Relaxed structures: Fm-3m VN(100) on Fm-3m Co2MnAl(111)

5 cells of VN(100) on 3 of Co2MnAl(111), with [001] along [10-1]; the film is strained by +1.2% and −2.6% in the plane and +0.7% along its normal. The learned potential PET-MAD placed the film on the substrate, for up to three pairs of terminations. DFT then relaxed up to 6 Å on each side of the interface, with the rest of the substrate held and the rest of the film rigid, and the same atoms of each slab alone.

The strained slab of Fm-3m VN(100) alone (30 N and 30 V atoms), relaxed in r2SCAN+rVV10:
60
Lattice="3.992 0 0 -1.996 10.3716 0 0 0 24" pbc="T T F"
N -0.948 5.658 6.657
N -0.945 9.721 6.741
N 3.046 1.549 6.78
N 1.05 3.562 6.813
N 1.049 7.732 6.783
V 1.051 1.361 7.045
V 3.045 3.702 7.019
V -0.946 7.62 6.998
V 1.051 9.893 7.036
V 1.048 5.672 7.058
V -0.946 5.589 8.828
V 1.048 7.55 8.835
V -0.946 9.879 8.84
V 3.043 1.343 8.865
N 3.046 3.499 8.937
V 1.049 3.683 8.859
N -0.947 7.714 8.925
N 1.049 9.666 8.942
N 1.049 1.554 8.978
N 1.051 5.614 9.027
N 1.045 7.734 10.945
N 3.044 1.462 10.974
N 1.052 3.634 10.968
N -0.949 5.634 10.965
N -0.943 9.837 10.953
V 1.054 1.643 11.121
V 3.051 3.558 11.097
V -0.956 7.828 11.125
V 1.06 9.768 11.08
V 1.051 5.78 11.151
N 1.046 1.28 13.043
V 3.042 1.28 13.043
V 1.046 3.354 13.043
N 3.042 3.354 13.043
V -0.95 5.428 13.043
N 1.046 5.428 13.043
N -0.95 7.503 13.043
V 1.046 7.503 13.043
V -0.95 9.577 13.043
N 1.046 9.577 13.043
N 3.044 1.279 15.081
N 1.048 3.353 15.081
N -0.948 5.428 15.081
N 1.048 7.502 15.081
N -0.948 9.576 15.081
V 1.047 1.278 15.204
V 3.043 3.353 15.204
V 1.047 5.427 15.204
V -0.949 7.501 15.204
V 1.047 9.576 15.204
V 3.041 1.277 17.007
V 1.045 3.351 17.007
V -0.951 5.426 17.007
V 1.045 7.5 17.007
V -0.951 9.574 17.007
N 1.049 1.28 17.264
N 3.045 3.355 17.264
N 1.049 5.429 17.264
N -0.947 7.503 17.264
N 1.049 9.578 17.264

The interface (12 Al, 24 Co, 12 Mn, 30 N and 30 V atoms), relaxed in r2SCAN+rVV10:
108
Lattice="3.992 0 0 -1.996 10.3716 0 0 0 38.4" pbc="T T F"
Al 1.996 1.152 6.975
Al 0 4.61 6.975
Al 1.996 8.067 6.975
Co 0 2.305 7.79
Co 1.996 5.762 7.79
Co 0 9.219 7.79
Mn 0 0 8.605
Mn 1.996 3.457 8.605
Mn 0 6.914 8.605
Co 1.996 1.152 9.42
Co 0 4.61 9.42
Co 1.996 8.067 9.42
Al 0 2.305 10.235
Al 1.996 5.762 10.235
Al 0 9.219 10.235
Co 0 0 11.05
Co 1.996 3.457 11.05
Co 0 6.914 11.05
Mn 1.996 1.152 11.865
Mn 0 4.61 11.865
Mn 1.996 8.067 11.865
Co 0 2.305 12.679
Co 1.996 5.762 12.679
Co 0 9.219 12.679
Al 0 0 13.494
Al 1.996 3.457 13.494
Al 0 6.914 13.494
Co 1.996 1.147 14.293
Co 0 4.623 14.324
Co 1.995 8.071 14.332
Mn 0.001 2.307 15.087
Mn 1.997 5.785 15.184
Mn 0.001 9.207 15.162
Co 1.997 3.454 15.867
Co -1.995 10.369 15.926
Co 0.002 6.932 16.026
Al 1.997 1.127 16.695
Al 0.001 4.667 16.768
Al 1.997 8.08 16.773
Co 0.001 2.337 17.489
Co 1.997 5.798 17.764
Co 0.001 9.226 17.759
Mn 1.998 3.45 18.166
Mn 0.002 0.164 18.338
Mn 0.001 6.884 18.676
Co 1.998 1.306 19.166
Co 1.996 8.38 19.19
Co 0.002 4.018 19.274
V 0 9.323 20.719
N 1.997 9.438 20.808
V 0.002 1.196 20.942
V 1.999 3.302 20.943
N 0.001 7.286 20.928
N 1.998 1.144 20.981
N 0.002 3.25 20.988
V 1.998 7.181 21.068
N 1.998 5.279 21.165
V 0.002 5.359 21.159
N 0.001 9.423 22.939
N 0.003 1.124 23.045
V 1.999 9.442 22.969
V 1.999 1.115 23.08
V 0.001 3.192 23.107
N 1.998 3.199 23.064
V 0.003 7.386 23.084
N 1.998 7.355 23.079
N 0.003 5.281 23.15
V 1.999 5.254 23.202
V 0.001 9.428 25.144
N 1.998 9.433 25.148
V 0.003 1.125 25.212
N 1.999 1.13 25.191
N 0.003 3.203 25.204
V 1.999 3.197 25.209
V 0.002 5.279 25.221
N 0.001 7.36 25.19
V 1.998 7.378 25.214
N 1.998 5.283 25.264
N 0.002 1.137 27.303
V 1.998 1.137 27.303
V 0.002 3.212 27.303
N 1.998 3.212 27.303
N 0.002 5.286 27.303
V 1.998 5.286 27.303
V 0.002 7.36 27.303
N 1.998 7.36 27.303
N 0.002 9.434 27.303
V 1.998 9.434 27.303
N 2 1.136 29.341
N 0.004 3.211 29.341
N 2 5.285 29.341
N 0.004 7.359 29.341
N 2 9.434 29.341
V 0.003 1.136 29.464
V 1.999 3.21 29.464
V 0.003 5.284 29.464
V 1.999 7.359 29.464
V 0.003 9.433 29.464
V 1.997 1.135 31.267
V 0.001 3.209 31.267
V 1.997 5.283 31.267
V 0.001 7.357 31.267
V 1.997 9.432 31.267
N 0.004 1.138 31.523
N 2 3.212 31.523
N 0.004 5.287 31.523
N 2 7.361 31.523
N 0.004 9.435 31.523
